Relaxed crystal structures

LaTaSi (P4/nmm), relaxed in r2SCAN:
{"group": "P4/nmm", "origin": 2, "cell": {"a": 4.06, "c": 8.468}, "sites": [["La", "2c", 0.25, 0.25, 0.3489], ["Ta", "2a", 0.75, 0.25, 0], ["Si", "2c", 0.25, 0.25, 0.7912]]}

LiLaTl (P-6m2), relaxed in r2SCAN:
{"group": "P-6m2", "cell": {"a": 5.057, "c": 3.66}, "sites": [["Li", "1a", 0, 0, 0], ["La", "1d", "1/3", "2/3", 0.5], ["Tl", "1e", "2/3", "1/3", 0]]}
